Relaxed crystal structures

ErCuSb2 (P4/nmm), relaxed in r2SCAN:
{"group": "P4/nmm", "origin": 2, "cell": {"a": 4.261, "c": 9.843}, "sites": [["Er", "2c", 0.25, 0.25, 0.2527], ["Cu", "2a", 0.75, 0.25, 0], ["Sb", "2b", 0.75, 0.25, 0.5], ["Sb", "2c", 0.25, 0.25, 0.8401]]}

YNiSb2 (P4/nmm), relaxed in r2SCAN:
{"group": "P4/nmm", "origin": 2, "cell": {"a": 4.358, "c": 9.466}, "sites": [["Y", "2c", 0.25, 0.25, 0.2406], ["Ni", "2a", 0.75, 0.25, 0], ["Sb", "2b", 0.75, 0.25, 0.5], ["Sb", "2c", 0.25, 0.25, 0.8639]]}

RuRhSb2 (P21/m), relaxed in r2SCAN:
{"group": "P2_1/m", "cell": {"a": 5.841, "b": 3.887, "c": 6.545, "beta": 89.8}, "sites": [["Ru", "2e", 0.0032, 0.25, 0.2026], ["Rh", "2e", 0.5048, 0.25, 0.2918], ["Sb", "2e", 0.1935, 0.25, 0.5848], ["Sb", "2e", 0.7052, 0.25, 0.9108]]}

RuIrSb2 (P21/c), relaxed in r2SCAN:
{"group": "P2_1/c", "cell": {"a": 5.823, "b": 6.542, "c": 9.783, "beta": 126.56}, "sites": [["Ru", "4e", 0.1247, 0.2062, 0.1271], ["Ir", "4e", 0.3795, 0.7066, 0.8767], ["Sb", "4e", 0.0696, 0.0877, 0.3759], ["Sb", "4e", 0.4231, 0.5888, 0.6255]]}

RuRhSb2 (P21/c), no spin, relaxed in r2SCAN:
{"group": "P2_1/c", "cell": {"a": 5.863, "b": 6.528, "c": 9.702, "beta": 127.06}, "sites": [["Ru", "4e", 0.1243, 0.2048, 0.1283], ["Rh", "4e", 0.3842, 0.7022, 0.8803], ["Sb", "4e", 0.0656, 0.0872, 0.3735], ["Sb", "4e", 0.4213, 0.5864, 0.6253]]}

RuSb2Te (P21/c), relaxed in r2SCAN:
{"group": "P2_1/n", "cell": {"a": 9.322, "b": 9.393, "c": 9.305, "beta": 89.91}, "sites": [["Ru", "4e", 0.2506, 0.2508, 0.251], ["Ru", "4e", 0.7497, 0.2495, 0.2511], ["Te", "4e", 0.0011, 0.3415, 0.1529], ["Te", "4e", 0.3408, 0.152, 0.0008], ["Sb", "4e", 0.0007, 0.3247, 0.841], ["Sb", "4e", 0.6734, 0.1601, 0.001], ["Sb", "4e", 0.1531, 0.0016, 0.3404], ["Sb", "4e", 0.8466, 0.0004, 0.3399]]}

RuRhSb2 (P21/c), relaxed in r2SCAN:
{"group": "P2_1/c", "cell": {"a": 5.864, "b": 6.531, "c": 9.697, "beta": 127.08}, "sites": [["Ru", "4e", 0.1247, 0.2052, 0.1287], ["Rh", "4e", 0.3845, 0.7021, 0.8806], ["Sb", "4e", 0.0653, 0.0871, 0.3734], ["Sb", "4e", 0.4208, 0.586, 0.6251]]}

RuRhSb2 (P21), relaxed in r2SCAN:
{"group": "P2_1", "cell": {"a": 5.374, "b": 5.177, "c": 5.238, "beta": 98.49}, "sites": [["Ru", "2a", 0.1412, 0.14, 0.9115], ["Rh", "2a", 0.2994, 0.808, 0.4624], ["Sb", "2a", 0.8125, 0.8051, 0.5704], ["Sb", "2a", 0.6668, 0.1624, 0.0395]]}

RuRhSb2 (Pmc21), relaxed in r2SCAN:
{"group": "Pmc2_1", "cell": {"a": 3.879, "b": 6.513, "c": 5.87}, "sites": [["Ru", "2a", 0, 0.9542, 0.004], ["Rh", "2b", 0.5, 0.5483, 0.9968], ["Sb", "2a", 0, 0.3338, 0.1964], ["Sb", "2b", 0.5, 0.1586, 0.7995]]}
